Relaxed structures from a DFT study of these cases:
- bis(tert-butylimido)bis(dimethylamido)molybdenum adsorbed on a full inhibitor layer of butylphosphonic acid (bound by BuPO3H2 → PC4H10O3* + ½ H2; 5.9 per nm²) on bare Mo(110)
- the reaction Mo(NtBu)2(NMe2)2 → Mo(NtBu)2(NMe2)* + NMe2* (Mo(NtBu)2(NMe2)2 = bis(tert-butylimido)bis(dimethylamido)molybdenum) at a full inhibitor layer of butylphosphonic acid (bound by BuPO3H2 → PC4H10O3* + ½ H2; 5.9 per nm²) on bare Mo(110)
- the reaction [C4H9O3P]H* + Mo(NtBu)2(NMe2)2 → [C4H9O3P]Mo(NtBu)2(NMe2)* + HNMe2 (Mo(NtBu)2(NMe2)2 = bis(tert-butylimido)bis(dimethylamido)molybdenum) at a full inhibitor layer of butylphosphonic acid (bound by BuPO3H2 → PC4H10O3* + ½ H2; 5.9 per nm²) on bare Mo(110)
- the reaction Mo(NtBu)2(NMe2)2 → Mo(NtBu)(NMe2)2* + NtBu* (Mo(NtBu)2(NMe2)2 = bis(tert-butylimido)bis(dimethylamido)molybdenum) at a full inhibitor layer of butylphosphonic acid (bound by BuPO3H2 → PC4H10O3* + ½ H2; 5.9 per nm²) on bare Mo(110)
- bis(tert-butylimido)bis(dimethylamido)molybdenum adsorbed on a full inhibitor layer of butylphosphonic acid (bound by BuPO3H2 → PC4H10O3* + ½ H2; 5.9 per nm²), less one molecule per cell, on bare Mo(110)
- the reaction [C4H9O3P]H* + Mo(NtBu)2(NMe2)2 → [C4H9O3P]Mo(NtBu)2(NMe2)* + HNMe2 (Mo(NtBu)2(NMe2)2 = bis(tert-butylimido)bis(dimethylamido)molybdenum) at a full inhibitor layer of butylphosphonic acid (bound by BuPO3H2 → PC4H10O3* + ½ H2; 5.9 per nm²), less one molecule per cell, on bare Mo(110)
- the reaction Mo(NtBu)2(NMe2)2 → Mo(NtBu)(NMe2)2* + NtBu* (Mo(NtBu)2(NMe2)2 = bis(tert-butylimido)bis(dimethylamido)molybdenum) at a full inhibitor layer of butylphosphonic acid (bound by BuPO3H2 → PC4H10O3* + ½ H2; 5.9 per nm²), less one molecule per cell, on bare Mo(110)
- the reaction Mo(NtBu)2(NMe2)2 → Mo(NtBu)2(NMe2)* + NMe2* (Mo(NtBu)2(NMe2)2 = bis(tert-butylimido)bis(dimethylamido)molybdenum) at a full inhibitor layer of butylphosphonic acid (bound by BuPO3H2 → PC4H10O3* + ½ H2; 5.9 per nm²), less one molecule per cell, on bare Mo(110)

They can include metastable forms and reference structures, such as a clean host or a free molecule. Learned potentials proposed many of the starting structures, and made any amorphous part.

A slab (C44H110Mo89N4O24P8), relaxed in r2SCAN+rVV10 with the first 44 atoms held:
279
Lattice="12.9631 0 0 -6.1003 11.8623 0 0 0 35" pbc="T T F"
Mo 6.482 0 6
Mo 9.15 0.539 6
Mo 11.819 1.078 6
Mo 1.525 1.618 6
Mo 4.194 2.157 6
Mo 6.863 2.696 6
Mo 9.532 3.235 6
Mo -0.762 3.774 6
Mo 1.906 4.314 6
Mo 4.575 4.853 6
Mo 7.244 5.392 6
Mo -3.05 5.931 6
Mo -0.381 6.47 6
Mo 2.288 7.01 6
Mo 4.957 7.549 6
Mo 7.625 8.088 6
Mo -2.669 8.627 6
Mo 0 9.166 6
Mo 2.669 9.706 6
Mo 5.338 10.245 6
Mo -4.957 10.784 6
Mo -2.288 11.323 6
Mo 0 0 8.223
Mo 2.669 0.539 8.223
Mo 5.338 1.078 8.223
Mo 8.007 1.618 8.223
Mo 10.676 2.157 8.223
Mo 0.381 2.696 8.223
Mo 3.05 3.235 8.223
Mo 5.719 3.774 8.223
Mo 8.388 4.314 8.223
Mo -1.906 4.853 8.223
Mo 0.763 5.392 8.223
Mo 3.431 5.931 8.223
Mo 6.1 6.47 8.223
Mo 8.769 7.01 8.223
Mo -1.525 7.549 8.223
Mo 1.144 8.088 8.223
Mo 3.813 8.627 8.223
Mo 6.482 9.166 8.223
Mo -3.813 9.706 8.223
Mo -1.144 10.245 8.223
Mo 1.525 10.784 8.223
Mo 4.194 11.323 8.223
Mo -0.759 3.765 10.448
Mo 4.565 4.859 10.424
Mo 7.24 5.38 10.436
Mo 2.288 7.013 10.443
Mo 7.633 8.095 10.435
Mo 6.477 0.003 10.468
Mo 9.167 0.534 10.464
Mo 11.814 1.075 10.471
Mo 1.523 1.606 10.453
Mo 4.195 2.14 10.451
Mo 6.875 2.701 10.464
Mo 9.533 3.235 10.465
Mo 1.895 4.309 10.465
Mo 9.917 5.915 10.465
Mo -0.381 6.486 10.469
Mo 4.949 7.55 10.451
Mo -2.659 8.624 10.455
Mo -0.002 9.172 10.505
Mo 2.665 9.72 10.47
Mo 5.342 10.244 10.455
Mo -4.955 10.792 10.457
Mo -2.282 11.318 10.458
Mo 5.734 3.818 12.513
Mo 8.785 6.978 12.49
Mo 2.721 0.589 12.596
Mo 5.271 1.106 12.64
Mo 8.026 1.644 12.561
Mo 0.411 2.656 12.629
Mo 2.979 3.283 12.572
Mo -1.91 4.868 12.583
Mo 0.732 5.425 12.606
Mo 3.492 5.905 12.586
Mo 6.014 6.454 12.576
Mo 1.188 8.105 12.643
Mo 3.785 8.602 12.63
Mo 6.559 9.112 12.56
Mo -3.853 9.707 12.615
Mo -1.102 10.253 12.615
Mo 6.871 11.783 12.64
Mo 10.719 2.185 12.664
Mo 8.352 4.316 12.73
Mo -1.598 7.541 12.743
Mo 1.504 10.874 12.692
Mo 4.234 11.298 12.657
O 5.465 2.564 14.378
O 6.42 7.81 14.372
O 3.263 4.682 14.455
O 8.438 5.801 14.479
O -1.351 8.862 14.483
O 7.99 2.753 14.566
O -2.025 6.042 14.596
O 0.509 2.357 14.808
O 0.854 5.358 14.849
O 1.112 8.438 14.767
O -3.823 9.922 14.795
O 4.228 11.231 14.777
O 2.469 0.62 14.917
H 1.8 1.38 14.934
O 10.919 2.305 14.877
O 4.001 8.375 14.861
O 1.718 11.378 14.875
O -5.885 11.447 14.983
P 6.652 2.878 15.303
H 6.99 4.998 15.305
P 9.632 6.162 15.39
H -3.574 8.388 15.426
P -4.445 11.168 15.391
P 2.24 5.209 15.474
H 2.984 7.302 15.496
P 5.402 8.231 15.451
P -0.174 8.82 15.477
H -0.198 4.634 15.616
H 6.13 10.321 15.567
H 0.568 10.802 15.628
H 9.778 1.634 15.745
P -0.756 2.551 15.653
P 3.033 11.468 15.67
O 6.535 4.342 15.884
O -3.547 7.583 16.013
O 2.703 6.557 16.107
O 5.892 9.535 16.148
O -0.721 4.004 16.226
O -0.095 10.234 16.156
H 6.573 0.837 16.448
O 9.271 1.016 16.354
H 9.47 4.098 16.489
H 5.127 6.11 16.46
H -0.766 6.765 16.481
H 4.331 1.862 16.745
H 1.891 3.174 16.652
H 2.577 9.418 16.732
C 6.477 1.873 16.769
C 9.65 5.117 16.849
C 5.503 7.073 16.804
H 11.904 0.536 16.858
C 2.295 4.152 16.922
C -0.375 7.707 16.868
H 6.58 6.96 16.971
C -0.706 1.531 17.134
H 3.365 4.013 17.091
C 2.973 10.372 17.09
H -2.28 5.12 17.197
H 0.665 7.501 17.152
H -3.015 10.86 17.173
C -4.081 11.126 17.157
H 0.353 1.434 17.393
H 7.321 2.091 17.425
H 4.015 10.196 17.37
H 1.963 0.288 17.54
C 5.129 2.084 17.459
H 8.106 9.166 17.619
H 5.032 3.138 17.743
H 7.679 5.36 17.729
H 3.763 7.715 17.913
H -2.211 8.295 17.851
H 0.575 4.897 17.993
C 8.726 5.467 18.017
C -4.88 10.176 18.042
H 1.163 11.135 18.01
H 10.444 2.217 18.077
C 4.817 7.499 18.099
C -1.149 8.193 18.09
H 7.032 10.475 18.051
C 1.635 4.709 18.181
C 11.495 2.076 18.336
H 8.879 6.512 18.31
C 2.185 10.877 18.3
H 2.087 5.675 18.43
H -0.789 9.185 18.388
H 5.15 0.174 18.457
H 5.274 8.422 18.472
H -1.074 3.061 18.607
C 4.963 1.224 18.713
H 2.647 11.793 18.686
H 4.522 5.477 18.762
H 8.864 3.511 18.892
H -1.238 6.208 18.905
H 3.917 1.28 19.038
H 1.728 8.892 18.972
H 1.375 2.779 19.098
C 9.014 4.551 19.205
C 4.925 6.416 19.164
C -0.964 7.214 19.245
H 11.191 0.157 19.261
C 1.767 3.767 19.373
H 5.982 6.23 19.373
C 2.13 9.82 19.398
C 11.593 1.141 19.536
H 10.075 4.631 19.47
H 0.102 7.16 19.498
H -3.301 9.838 19.465
C -4.354 10.144 19.469
H 6.922 1.598 19.595
H 2.828 3.617 19.61
H 3.148 9.584 19.728
H -0.314 0.978 19.784
C 5.864 1.665 19.86
H 7.765 8.2 19.935
H -4.376 11.156 19.889
H 5.654 2.703 20.132
H 7.105 4.631 20.23
H 3.136 6.945 20.268
H -2.841 7.554 20.27
H 0.26 10.472 20.279
H -0.033 4.439 20.372
C 8.159 4.834 20.43
C 7.794 9.212 20.353
H 6.76 9.561 20.428
C 4.202 6.784 20.45
C -1.769 7.563 20.484
H 9.781 1.762 20.557
C 1.026 4.289 20.597
C 1.284 10.243 20.59
H 5.713 1.05 20.748
H 8.244 5.878 20.744
C 10.855 1.68 20.754
H 1.432 5.253 20.917
H 4.605 7.709 20.871
H -1.518 8.561 20.856
H 11.216 2.678 21.02
H 1.692 11.14 21.065
H 1.654 1.035 21.234
H 4.302 6.004 21.209
H 8.46 4.209 21.274
H -1.585 6.849 21.29
H 1.235 9.457 21.347
H -2.453 11.537 21.301
H 1.096 3.6 21.44
H 8.199 9.158 21.366
H 10.989 1.033 21.621
H 5.028 10.2 21.817
C 1.571 0.972 22.331
C -2.518 11.522 22.4
H -3.623 7.165 22.526
H 0.512 0.989 22.593
H 3.551 9.623 22.612
H 2.044 1.876 22.742
H 6.202 8.071 22.748
C 4.458 10.218 22.748
H 4.191 0.497 22.772
H -2.08 10.592 22.76
N -3.895 11.635 22.831
H 4.166 11.249 22.952
C 9.128 6.781 23.524
H -1.462 8.161 23.484
H 9.592 5.795 23.621
H 8.049 6.669 23.626
H 4.697 7.605 23.565
C 5.616 8.188 23.662
C 5.298 9.664 23.904
N 6.518 10.427 24.011
Mo -4.705 10.567 24.275
N -3.811 9.063 24.365
C -1.757 7.813 24.476
H 6.199 7.793 24.495
H -1.317 6.827 24.64
C -3.286 7.742 24.583
H -1.355 8.503 25.219
H 3.584 9.262 25.174
C 4.524 9.818 25.22
H 4.296 10.868 25.407
C -3.691 7.275 25.986
N -4.505 11.479 26.005
H 12.605 0.353 26.137
H 8.185 7.241 26.072
H 5.118 9.438 26.053
H 9.671 6.279 26.188
H -2.515 10.846 26.221
C 0.571 0.364 26.703
H -3.309 7.966 26.739
C -3.262 11.438 26.749
H 0.877 1.41 26.847
H 3.244 0.587 26.893
H -3.411 10.997 27.745
H -5.718 11.802 27.699

A slab (C32H80Mo88O24P8), relaxed in r2SCAN+rVV10 with the first 44 atoms held:
232
Lattice="12.9631 0 0 -6.1003 11.8623 0 0 0 30" pbc="T T F"
Mo 6.482 0 6
Mo 9.15 0.539 6
Mo 11.819 1.078 6
Mo 1.525 1.618 6
Mo 4.194 2.157 6
Mo 6.863 2.696 6
Mo 9.532 3.235 6
Mo -0.762 3.774 6
Mo 1.906 4.314 6
Mo 4.575 4.853 6
Mo 7.244 5.392 6
Mo -3.05 5.931 6
Mo -0.381 6.47 6
Mo 2.288 7.01 6
Mo 4.957 7.549 6
Mo 7.625 8.088 6
Mo -2.669 8.627 6
Mo 0 9.166 6
Mo 2.669 9.706 6
Mo 5.338 10.245 6
Mo -4.957 10.784 6
Mo -2.288 11.323 6
Mo 0 0 8.223
Mo 2.669 0.539 8.223
Mo 5.338 1.078 8.223
Mo 8.007 1.618 8.223
Mo 10.676 2.157 8.223
Mo 0.381 2.696 8.223
Mo 3.05 3.235 8.223
Mo 5.719 3.774 8.223
Mo 8.388 4.314 8.223
Mo -1.906 4.853 8.223
Mo 0.763 5.392 8.223
Mo 3.431 5.931 8.223
Mo 6.1 6.47 8.223
Mo 8.769 7.01 8.223
Mo -1.525 7.549 8.223
Mo 1.144 8.088 8.223
Mo 3.813 8.627 8.223
Mo 6.482 9.166 8.223
Mo -3.813 9.706 8.223
Mo -1.144 10.245 8.223
Mo 1.525 10.784 8.223
Mo 4.194 11.323 8.223
Mo 1.524 1.608 10.45
Mo -0.758 3.765 10.448
Mo 4.564 4.86 10.424
Mo 7.239 5.381 10.436
Mo 2.288 7.015 10.442
Mo 7.634 8.095 10.436
Mo 6.478 0.002 10.466
Mo 9.166 0.533 10.464
Mo 11.813 1.076 10.471
Mo 4.193 2.141 10.45
Mo 6.876 2.701 10.464
Mo 9.533 3.234 10.462
Mo 1.894 4.312 10.465
Mo 9.917 5.914 10.464
Mo -0.382 6.486 10.47
Mo 4.949 7.552 10.45
Mo -2.66 8.624 10.457
Mo -0.002 9.17 10.508
Mo 2.664 9.718 10.469
Mo 5.343 10.244 10.453
Mo -4.955 10.794 10.455
Mo -2.281 11.317 10.457
Mo 5.732 3.819 12.513
Mo 8.785 6.976 12.492
Mo 2.72 0.59 12.596
Mo 5.273 1.106 12.639
Mo 8.024 1.643 12.559
Mo 0.413 2.653 12.626
Mo 2.978 3.284 12.572
Mo -1.913 4.866 12.583
Mo 0.729 5.43 12.605
Mo 3.494 5.906 12.585
Mo 6.015 6.452 12.576
Mo 1.189 8.104 12.648
Mo 3.784 8.603 12.63
Mo 6.563 9.113 12.559
Mo -3.853 9.71 12.617
Mo -1.103 10.253 12.618
Mo 6.871 11.786 12.636
Mo 10.715 2.19 12.661
Mo 8.352 4.316 12.732
Mo -1.607 7.544 12.747
Mo 1.503 10.875 12.692
Mo 4.233 11.292 12.653
O 5.463 2.562 14.379
O 6.423 7.807 14.366
O 3.258 4.687 14.453
O 8.43 5.793 14.484
O -1.357 8.855 14.49
O 7.989 2.745 14.564
O -2.034 6.044 14.599
O 0.504 2.358 14.804
O 1.105 8.42 14.773
O -3.821 9.924 14.799
O 4.232 11.222 14.771
O 2.47 0.625 14.903
H 1.802 1.385 14.925
O 10.914 2.303 14.875
O 0.848 5.359 14.851
O 4.007 8.371 14.865
O 1.72 11.36 14.87
O -5.883 11.448 14.982
P 6.652 2.868 15.303
H 6.995 4.986 15.313
P 9.623 6.159 15.395
H -3.585 8.381 15.433
P -4.442 11.174 15.387
P 2.235 5.209 15.475
H 2.981 7.297 15.507
P 5.409 8.224 15.451
P -0.18 8.808 15.485
H -0.204 4.633 15.619
H 6.134 10.312 15.572
H 0.568 10.789 15.628
H 9.775 1.622 15.738
P -0.759 2.549 15.651
P 3.035 11.454 15.663
O 6.539 4.33 15.892
O -3.566 7.577 16.02
O 2.701 6.552 16.116
O -0.725 4 16.228
O 5.907 9.524 16.153
O -0.094 10.224 16.159
O 9.268 1.002 16.346
H 6.576 0.822 16.443
H 5.134 6.1 16.45
H 9.465 4.092 16.488
H -0.783 6.762 16.502
H 1.89 3.166 16.631
H 4.332 1.847 16.734
H 2.58 9.402 16.719
H 11.909 0.528 16.838
C 6.477 1.858 16.766
C 5.515 7.06 16.798
C 2.292 4.141 16.913
C 9.647 5.11 16.851
C -0.388 7.705 16.884
H 6.592 6.943 16.957
C -0.712 1.523 17.126
H 3.364 4 17.077
C 2.977 10.355 17.08
H -2.282 5.112 17.194
H 0.649 7.495 17.174
H -3.008 10.873 17.168
C -4.068 11.162 17.151
H 0.345 1.431 17.396
H 7.32 2.075 17.425
H 4.019 10.178 17.357
H 2.005 0.337 17.502
C 5.127 2.066 17.453
H 5.03 3.12 17.738
H 7.681 5.347 17.744
H 8.104 9.233 17.704
H -2.223 8.33 17.844
H 3.784 7.704 17.922
H 10.429 2.213 18.047
H 0.575 4.86 18.009
C 8.729 5.454 18.027
H 1.164 11.098 18.011
C 4.838 7.48 18.101
C -1.167 8.206 18.098
C -4.882 10.264 18.073
H 7.031 10.567 18.055
C 1.637 4.675 18.185
C 11.47 2.044 18.328
H 8.884 6.497 18.324
C 2.191 10.854 18.292
H 5.141 0.154 18.444
H 2.087 5.638 18.449
H -0.791 9.191 18.397
H 5.303 8.397 18.478
H -1.089 3.011 18.644
C 4.956 1.203 18.702
H 2.644 11.777 18.672
H 4.519 5.459 18.752
H 8.856 3.495 18.896
H -1.31 6.228 18.926
H 3.909 1.261 19.022
H 1.753 8.869 18.978
H 11.141 0.086 19.143
H 1.404 2.722 19.057
C 9.025 4.532 19.208
C 4.946 6.386 19.155
H 6.004 6.179 19.339
C -1.024 7.231 19.263
C 1.789 3.706 19.353
C 2.162 9.799 19.393
C 11.516 1.057 19.49
H 10.092 4.597 19.454
H 0.035 7.158 19.541
H -3.322 9.974 19.525
C -4.365 10.308 19.505
H 6.911 1.548 19.602
H 2.855 3.562 19.571
H 3.189 9.565 19.697
H -0.403 0.892 19.785
C 5.852 1.636 19.855
H -4.36 11.345 19.86
H 5.659 2.681 20.117
H 7.705 8.415 20.076
H -2.917 7.636 20.237
H 7.138 4.641 20.273
H 3.192 6.944 20.301
H 0.312 10.443 20.316
H 9.652 1.651 20.425
H -0.006 4.314 20.404
C 7.753 9.448 20.435
C 8.199 4.824 20.451
C 4.257 6.751 20.461
C -1.852 7.611 20.481
H 6.726 9.823 20.484
C 1.062 4.184 20.603
C 1.344 10.223 20.603
H 5.68 1.032 20.747
C 10.705 1.524 20.691
H 8.31 5.865 20.767
H 1.453 5.148 20.937
H 4.692 7.657 20.892
H -1.575 8.601 20.853
H 11.069 2.487 21.059
H 1.757 11.127 21.06
H 4.346 5.953 21.201
H 8.506 4.188 21.284
H -1.715 6.898 21.297
H 1.166 3.476 21.427
H 1.32 9.441 21.365
H 10.756 0.81 21.514
H -4.81 9.431 21.451
